Relaxed point defects in SrNa2I4 (Cmmm)

Each is one defect in a periodic cell, named by the atoms that it adds and removes. Nearby atoms may have rearranged, and its site needn't be the most stable one. Unless it was free, the lattice is the bulk crystal's, which may come from another functional.

Sr in place of one I atom (I31Na16Sr9, charge -3, atomic moments summing to 0.5 μB), relaxed in r2SCAN+rVV10:
56
Lattice="-8.9653 0 9.2683 -8.9653 0 -9.2683 0 -12.9032 0" pbc="T T T"
Na -10.879 -9.765 -7.124
Na -7.083 -9.718 -7.02
Na -11.144 -3.229 -6.965
Na -6.736 -3.218 -6.953
I -11.006 -6.366 -6.741
I -6.905 -6.359 -6.733
Sr -8.958 -12.721 -4.866
I -4.514 -9.732 -4.641
I -13.428 -3.24 -4.627
I -8.953 -3.186 -4.582
I -4.474 -3.243 -4.616
I -9.014 -9.528 -4.209
I -11.201 -0.117 -2.369
I -6.725 -0.098 -2.368
Na -11.335 -9.788 -2.253
Na -6.682 -9.743 -2.27
Na -11.231 -3.324 -2.293
Na -6.677 -3.307 -2.297
I -11.31 -6.517 -2.206
I -6.613 -6.512 -2.203
I -15.511 -0.208 -2.217
I -2.365 -0.198 -2.174
Sr -17.867 -12.061 -0.024
I -13.382 -9.992 -0.001
I -4.652 -10.011 0.013
I -9.009 -9.686 -0.026
Sr -17.919 -7.305 -0.009
Sr -13.795 -6.755 -0.021
Sr -4.12 -6.801 -0.016
I -17.908 -3.573 0.013
I -4.413 -3.46 0.001
I -13.482 -3.421 0.002
I -8.946 -3.299 0.008
Sr -8.962 -0.015 0.02
Na -11.329 -9.772 2.229
Na -6.712 -9.736 2.243
I -11.312 -6.492 2.164
I -6.603 -6.498 2.168
I -15.53 -0.196 2.228
I -2.34 -0.198 2.178
Na -11.216 -3.281 2.318
Na -6.66 -3.279 2.319
I -11.205 -0.084 2.394
I -6.727 -0.072 2.401
I -9.025 -9.452 4.172
I -4.523 -9.732 4.626
Sr -13.428 -6.498 4.625
Sr -4.476 -6.495 4.618
I -8.953 -3.121 4.584
Sr -8.962 -12.637 4.91
I -10.995 -6.343 6.719
I -6.909 -6.34 6.7
Na -7.091 -9.713 6.96
Na -11.134 -3.218 6.959
Na -6.786 -3.22 6.965
Na -10.843 -9.76 7.081

Sr in place of one I atom (I31Na16Sr9, charge +2, atomic moments summing to 0.2 μB), relaxed in r2SCAN+rVV10:
56
Lattice="-8.9653 0 9.2683 -8.9653 0 -9.2683 0 -12.9032 0" pbc="T T T"
Na -6.888 -9.555 -7.022
I -6.835 -6.454 -6.95
Na -6.904 -3.353 -7.011
I -9.011 -9.667 -4.681
I -9.024 -3.235 -4.675
I -4.537 -3.194 -4.691
Sr -9.242 0 -4.716
I -6.831 -6.452 -2.411
I -6.748 -0.001 -2.42
I -11.344 -12.896 -2.288
Na -11.287 -9.639 -2.322
Na -6.875 -9.566 -2.312
I -11.199 -6.437 -2.323
Na -6.881 -3.339 -2.315
Na -11.293 -3.23 -2.319
I -15.577 0 -2.241
Sr -8.991 -12.901 -0.058
I -4.527 -9.73 -0.147
Sr -4.539 -6.451 -0.054
I -4.54 -3.17 -0.145
I -8.994 -9.649 -0.039
Sr -13.515 -6.45 -0.032
I -9.001 -3.249 -0.04
Sr -17.88 0.001 0.02
I -13.5 -9.751 0.08
I -13.511 -3.15 0.088
I -2.394 -12.902 2.136
Na -11.122 -9.562 2.226
Na -2.332 -9.642 2.231
I -2.224 -6.449 2.241
Na -11.128 -3.341 2.23
Na -2.342 -3.254 2.228
I -6.643 -0.002 2.183
Na -6.706 -9.658 2.264
I -11.191 -6.452 2.288
I -6.821 -6.457 2.269
Na -6.718 -3.256 2.261
I -11.231 0.001 2.301
Sr -13.691 0 4.367
I -13.494 -9.712 4.575
I -8.991 -9.664 4.596
I -4.504 -9.729 4.595
Sr -13.478 -6.453 4.586
Sr -4.509 -6.447 4.588
I -9.004 -3.239 4.601
I -4.517 -3.165 4.593
Sr -8.755 0 4.62
I -11.278 -12.898 6.817
Na -6.699 -9.631 6.914
I -6.828 -6.452 6.913
I -11.185 -6.446 6.879
Na -6.702 -3.273 6.916
Na -11.134 -9.582 6.962
Na -11.146 -3.305 6.971
I -8.982 -9.665 9.228
I -8.985 -3.236 9.229

Sr in place of one I atom (I31Na16Sr9, charge -2, atomic moments summing to 0.7 μB), relaxed in r2SCAN+rVV10:
56
Lattice="-8.9653 0 9.2683 -8.9653 0 -9.2683 0 -12.9032 0" pbc="T T T"
Na -6.876 -9.677 -7.041
Na -11.165 -3.183 -6.989
Na -6.756 -3.176 -6.982
I -11.043 -6.365 -6.752
I -6.877 -6.368 -6.745
Sr -8.965 -0.008 -4.695
I -4.484 -9.733 -4.63
I -8.959 -3.29 -4.586
I -13.437 -3.199 -4.632
I -4.481 -3.201 -4.629
I -8.987 -9.68 -4.415
Na -11.249 -9.76 -2.31
Na -6.722 -9.735 -2.316
Na -11.236 -3.335 -2.283
Na -6.684 -3.333 -2.283
I -15.624 -0.084 -2.259
I -11.242 -0.127 -2.325
I -6.686 -0.122 -2.328
Na -2.09 -9.685 -2.159
I -11.271 -6.529 -2.23
I -6.653 -6.519 -2.23
I -2.265 -0.088 -2.227
Sr -17.892 -11.92 -0.011
I -13.28 -9.971 0.001
I -4.718 -9.976 0.003
I -8.986 -9.698 -0.023
Sr -17.92 -7.406 -0.009
Sr -4.181 -6.762 -0.016
Sr -13.742 -6.747 -0.015
I -17.918 -3.578 0.004
I -13.49 -3.395 0.002
I -4.43 -3.405 0.001
I -8.953 -3.319 0.002
Sr -8.962 -0.038 0.01
Na -2.118 -9.684 2.133
I -11.263 -6.517 2.201
I -6.656 -6.508 2.198
I -2.247 -0.084 2.236
Na -11.241 -9.736 2.282
Na -6.749 -9.724 2.289
Na -11.229 -3.328 2.292
Na -6.681 -3.316 2.296
I -15.647 -0.08 2.264
I -11.239 -0.111 2.344
I -6.689 -0.102 2.348
I -8.989 -9.628 4.38
I -4.497 -9.732 4.618
Sr -13.434 -6.476 4.623
Sr -4.483 -6.475 4.62
I -8.958 -3.246 4.591
Sr -8.964 -12.857 4.725
I -11.027 -6.342 6.726
I -6.893 -6.348 6.72
Na -6.875 -9.679 7.032
Na -11.167 -3.172 6.987
Na -6.757 -3.171 6.984

Sr in place of one Na atom (I32Na15Sr9, charge +1), relaxed in r2SCAN+rVV10:
56
Lattice="-8.9653 0 9.2683 -8.9653 0 -9.2683 0 -12.9032 0" pbc="T T T"
I -8.953 -3.306 -9.257
I -11.144 -6.475 -6.963
I -6.748 -6.412 -6.952
Na -6.726 -3.226 -6.951
I -8.961 -3.296 -4.652
I -13.434 -9.722 -4.626
I -9.002 -9.653 -4.627
I -13.443 -3.184 -4.629
Sr -9.044 -0.068 -4.602
I -6.692 -12.882 -2.36
I -2.331 -12.886 -2.356
I -6.753 -6.466 -2.35
I -15.651 -12.886 -2.294
I -11.295 -12.886 -2.286
Na -11.207 -9.677 -2.319
Na -2.245 -9.679 -2.321
I -11.12 -6.466 -2.344
Na -11.207 -3.225 -2.317
Na -6.725 -3.223 -2.315
Na -2.241 -3.226 -2.318
Na -6.726 -9.675 -2.243
I -13.419 -9.706 -0.024
I -4.48 -9.718 -0.029
I -8.97 -9.635 -0.025
Sr -13.379 -6.385 -0.037
Sr -4.489 -6.441 0.001
I -8.967 -3.268 -0.013
I -4.479 -3.175 -0.01
I -13.46 -3.148 0.014
Sr -0.071 -0.072 -0.048
Sr -8.951 -0.008 0.001
I -11.267 -12.877 2.303
I -6.66 -12.893 2.313
I -2.31 -12.895 2.307
Sr -15.695 -9.679 2.305
Na -11.107 -9.666 2.296
Na -6.723 -9.677 2.315
Na -2.347 -9.685 2.29
I -11.144 -6.458 2.315
I -6.779 -6.463 2.317
Na -11.192 -3.214 2.31
Na -6.724 -3.227 2.316
Na -2.251 -3.234 2.31
I -15.675 -0.041 2.313
I -13.416 -9.701 4.64
I -8.977 -9.635 4.643
Sr -4.48 -6.447 4.625
I -8.97 -3.27 4.638
I -13.456 -3.149 4.617
Sr -8.96 -0.008 4.62
Sr -13.374 -6.384 4.665
Na -6.723 -9.681 6.868
Na -6.724 -3.23 6.942
I -11.124 -6.468 6.974
I -6.755 -6.476 6.974
I -8.996 -9.655 9.234

Na in place of one Sr atom (I64Na33Sr15, charge -1), relaxed in r2SCAN+rVV10:
112
Lattice="-17.9307 0 0 -8.9653 -12.9032 9.2683 -8.9653 12.9032 9.2683" pbc="T T T"
Na -17.927 -0.003 0.01
Sr -8.966 0 0
Na -11.217 -3.226 2.321
Na -6.715 -3.226 2.324
Na -20.119 -3.139 2.271
Na -15.742 -3.143 2.269
I -15.646 0.001 2.276
I -11.265 -0.002 2.324
I -6.667 -0.002 2.315
I -2.286 0.004 2.264
Na -15.744 3.148 2.263
Na -11.217 3.221 2.32
Na -6.713 3.221 2.315
Sr -17.935 0.003 4.524
Sr -13.448 -6.452 4.634
Sr -4.483 -6.452 4.634
I -17.93 -3.277 4.65
I -8.965 -3.268 4.642
I -13.442 -3.186 4.631
I -4.485 -3.185 4.631
Sr -8.965 -0.003 4.637
I -13.443 3.185 4.629
I -4.485 3.184 4.629
I -17.933 3.28 4.644
I -8.965 3.263 4.636
Sr -13.449 6.451 4.634
Sr -4.483 6.451 4.634
I -20.111 -6.453 6.949
I -11.15 -6.462 6.949
Na -20.164 -3.214 6.93
Na -15.697 -3.213 6.93
I -24.595 -0.002 6.95
I -20.21 0 6.937
I -15.652 0 6.929
Na -24.639 3.242 6.945
Na -20.165 3.214 6.928
Na -15.695 3.214 6.928
Na -11.223 3.242 6.946
I -20.111 6.451 6.948
I -11.15 6.457 6.949
Na -20.184 -9.68 6.953
I -15.753 -6.451 6.954
I -6.783 -6.463 6.957
Na -24.635 -3.248 6.952
Na -11.228 -3.248 6.953
I -11.267 -0.003 6.956
I -15.753 6.452 6.955
I -6.784 6.456 6.956
Na -24.703 9.749 7.011
Na -20.183 9.68 6.954
Na -15.679 9.68 6.957
Na -11.16 9.751 7.014
I -22.379 -9.726 9.27
I -13.485 -9.726 9.263
I -8.963 -9.701 9.264
I -17.932 -9.641 9.269
Sr -22.417 -6.471 9.268
Sr -13.446 -6.47 9.267
I -26.896 -3.269 9.271
I -17.93 -3.271 9.271
I -22.404 -3.197 9.267
I -13.46 -3.197 9.274
Sr -17.93 0 9.271
Sr -8.965 -0.001 9.267
I -22.404 3.195 9.265
I -13.457 3.197 9.27
I -17.931 3.27 9.269
I -8.966 3.267 9.265
Sr -22.417 6.468 9.268
Sr -13.446 6.47 9.269
I -17.931 9.64 9.272
I -26.898 9.698 9.275
I -22.378 9.723 9.27
I -13.485 9.724 9.274
Na -11.16 -9.75 11.519
I -29.08 -6.459 11.579
I -24.713 -6.458 11.586
I -20.11 -6.453 11.581
I -15.752 -6.453 11.588
Na -24.638 -3.243 11.589
Na -20.167 -3.215 11.611
Na -15.696 -3.216 11.611
Na -11.222 -3.243 11.591
I -24.595 0.001 11.579
I -20.209 -0.002 11.613
I -15.649 -0.002 11.603
I -11.267 0.001 11.586
Na -24.638 3.245 11.585
Na -20.166 3.211 11.609
Na -15.697 3.212 11.609
Na -11.227 3.247 11.584
I -20.11 6.449 11.582
I -29.079 6.461 11.579
I -24.713 6.46 11.587
I -15.752 6.451 11.588
I -26.896 -3.264 13.902
I -17.931 -3.283 13.893
I -31.376 -3.185 13.907
I -22.42 -3.186 13.909
Sr -26.897 0.001 13.899
I -31.376 3.184 13.907
I -22.42 3.185 13.906
I -26.898 3.266 13.895
I -17.93 3.276 13.89
Sr -17.925 -0.004 14.017
I -29.195 0 16.222
I -24.597 0 16.212
Na -24.649 3.224 16.213
I -33.576 -0.006 16.276
I -20.211 -0.004 16.27
Na -33.669 3.134 16.275
Na -20.118 3.139 16.267
